Relaxed structures from a DFT study of Si3Ge (P-4m2) with B on 2.08% of the Ge sites (2.5×10²⁰ cm⁻³); ordered alloy, periodic array of neutral dopants, at the undoped r2SCAN lattice

They can include metastable forms, forms that only their symmetry keeps from distorting, and reference structures, such as a clean host or a free molecule. Many lattices were held, and may come from another functional.

A doped cell (1 B, 47 Ge and 144 Si atoms), relaxed in r2SCAN on the undoped crystal's lattice:
192
Lattice="15.5421 0 0 0 15.5421 0 0 0 16.4779" pbc="T T T"
B 0 0 0
Ge 0 3.807 0.018
Ge 3.877 3.877 0
Ge 11.665 3.877 0
Ge 0 7.771 0.005
Ge 3.886 7.771 0.002
Ge 7.771 7.771 0
Ge 11.656 7.771 0.002
Ge 0 11.735 0.018
Ge 3.877 11.665 0
Ge 11.665 11.665 0
Si 0 1.693 1.221
Si 0 13.849 1.221
Si 3.875 1.929 1.402
Si 7.771 1.941 1.401
Si 11.667 1.929 1.402
Si 0 5.793 1.39
Si 3.883 5.824 1.401
Si 7.771 5.828 1.404
Si 11.659 5.824 1.401
Si 0 9.749 1.39
Si 3.883 9.719 1.401
Si 7.771 9.714 1.404
Si 11.659 9.719 1.401
Si 3.875 13.613 1.402
Si 7.771 13.601 1.401
Si 11.667 13.613 1.402
Si 1.89 1.907 2.68
Si 5.824 1.94 2.739
Si 9.718 1.94 2.739
Si 13.652 1.907 2.68
Si 1.936 5.821 2.741
Si 5.826 5.826 2.746
Si 9.716 5.826 2.746
Si 13.606 5.821 2.741
Si 1.936 9.721 2.741
Si 5.826 9.716 2.746
Si 9.716 9.716 2.746
Si 13.606 9.721 2.741
Si 1.89 13.635 2.68
Si 5.824 13.603 2.739
Si 9.718 13.603 2.739
Si 13.652 13.635 2.68
Si 1.921 3.852 4.047
Si 13.622 3.852 4.047
Si 1.921 11.69 4.047
Si 13.622 11.69 4.047
Si 1.945 0 4.069
Si 5.828 0 4.088
Si 9.714 0 4.088
Si 13.597 0 4.069
Si 5.828 3.879 4.086
Si 9.714 3.879 4.086
Si 1.941 7.771 4.08
Si 5.83 7.771 4.09
Si 9.712 7.771 4.09
Si 13.601 7.771 4.08
Si 5.828 11.663 4.086
Si 9.714 11.663 4.086
Ge 0 0 5.474
Ge 3.88 0 5.484
Ge 7.771 0 5.492
Ge 11.662 0 5.484
Ge 0 3.88 5.479
Ge 3.867 3.871 5.466
Ge 7.771 3.881 5.495
Ge 11.675 3.871 5.466
Ge 0 7.771 5.485
Ge 3.883 7.771 5.487
Ge 7.771 7.771 5.5
Ge 11.659 7.771 5.487
Ge 0 11.662 5.479
Ge 3.867 11.671 5.466
Ge 7.771 11.661 5.495
Ge 11.675 11.671 5.466
Si 0 1.938 6.887
Si 3.881 1.942 6.89
Si 7.771 1.94 6.901
Si 11.661 1.942 6.89
Si 0 5.823 6.886
Si 3.877 5.816 6.88
Si 7.771 5.822 6.903
Si 11.665 5.816 6.88
Si 0 9.719 6.886
Si 3.877 9.726 6.88
Si 7.771 9.72 6.903
Si 11.665 9.726 6.88
Si 0 13.604 6.887
Si 3.881 13.6 6.89
Si 7.771 13.602 6.901
Si 11.661 13.6 6.89
Si 1.94 1.94 8.239
Si 5.822 1.941 8.242
Si 9.72 1.941 8.242
Si 13.602 1.94 8.239
Si 1.941 5.822 8.236
Si 5.817 5.817 8.239
Si 9.725 5.817 8.239
Si 13.601 5.822 8.236
Si 1.941 9.72 8.236
Si 5.817 9.725 8.239
Si 9.725 9.725 8.239
Si 13.601 9.72 8.236
Si 1.94 13.602 8.239
Si 5.822 13.601 8.242
Si 9.72 13.601 8.242
Si 13.602 13.602 8.239
Si 1.938 0 9.591
Si 5.823 0 9.591
Si 9.719 0 9.591
Si 13.604 0 9.591
Si 1.942 3.881 9.588
Si 5.816 3.877 9.598
Si 9.726 3.877 9.598
Si 13.6 3.881 9.588
Si 1.94 7.771 9.576
Si 5.822 7.771 9.575
Si 9.72 7.771 9.575
Si 13.602 7.771 9.576
Si 1.942 11.661 9.588
Si 5.816 11.665 9.598
Si 9.726 11.665 9.598
Si 13.6 11.661 9.588
Ge 0 0 11.003
Ge 3.88 0 10.999
Ge 7.771 0 10.992
Ge 11.662 0 10.999
Ge 0 3.88 10.994
Ge 3.871 3.867 11.012
Ge 7.771 3.883 10.99
Ge 11.671 3.867 11.012
Ge 0 7.771 10.986
Ge 3.881 7.771 10.983
Ge 7.771 7.771 10.978
Ge 11.661 7.771 10.983
Ge 0 11.662 10.994
Ge 3.871 11.675 11.012
Ge 7.771 11.659 10.99
Ge 11.671 11.675 11.012
Si 0 1.945 12.409
Si 3.852 1.921 12.431
Si 7.771 1.941 12.397
Si 11.69 1.921 12.431
Si 0 5.828 12.39
Si 3.879 5.828 12.391
Si 7.771 5.83 12.388
Si 11.663 5.828 12.391
Si 0 9.714 12.39
Si 3.879 9.714 12.391
Si 7.771 9.712 12.388
Si 11.663 9.714 12.391
Si 0 13.597 12.409
Si 3.852 13.622 12.431
Si 7.771 13.601 12.397
Si 11.69 13.622 12.431
Si 5.821 1.936 13.737
Si 9.721 1.936 13.737
Si 1.94 5.824 13.739
Si 5.826 5.826 13.731
Si 9.716 5.826 13.731
Si 13.603 5.824 13.739
Si 1.94 9.718 13.739
Si 5.826 9.716 13.731
Si 9.716 9.716 13.731
Si 13.603 9.718 13.739
Si 5.821 13.606 13.737
Si 9.721 13.606 13.737
Si 1.907 1.89 13.798
Si 13.635 1.89 13.798
Si 1.907 13.652 13.798
Si 13.635 13.652 13.798
Si 5.793 0 15.088
Si 9.749 0 15.088
Si 1.929 3.875 15.076
Si 5.824 3.883 15.077
Si 9.719 3.883 15.077
Si 13.613 3.875 15.076
Si 1.941 7.771 15.077
Si 5.828 7.771 15.074
Si 9.714 7.771 15.074
Si 13.601 7.771 15.077
Si 1.929 11.667 15.076
Si 5.824 11.659 15.077
Si 9.719 11.659 15.077
Si 13.613 11.667 15.076
Si 1.693 0 15.257
Si 13.849 0 15.257
Ge 3.807 0 16.46
Ge 7.771 0 16.473
Ge 11.735 0 16.46
Ge 7.771 3.886 16.476
Ge 7.771 11.656 16.476
